Relaxed crystal structures

Na2Mn2S3 (C2/c), relaxed in r2SCAN+rVV10:
{"group": "C2/c", "cell": {"a": 14.666, "b": 13.151, "c": 6.744, "beta": 116.86}, "sites": [["Na", "4e", 0, 0.0692, 0.25], ["Na", "4e", 0, 0.7823, 0.25], ["Na", "8f", 0.1009, 0.4143, 0.6265], ["Mn", "8f", 0.1879, 0.2388, 0.2621], ["Mn", "8f", 0.2122, 0.0755, 0.793], ["S", "8f", 0.1121, 0.3843, 0.0493], ["S", "8f", 0.135, 0.2177, 0.5508], ["S", "8f", 0.1491, 0.0759, 0.0707]]}

Cs2Mn3S4 (Ibam), relaxed in r2SCAN+U:
{"group": "Ibam", "cell": {"a": 5.976, "b": 11.569, "c": 14.269}, "sites": [["Cs", "8j", 0.2332, 0.3802, 0], ["Mn", "4a", 0, 0, 0.25], ["Mn", "8g", 0, 0.2678, 0.25], ["S", "16k", 0.2214, 0.134, 0.1543]]}
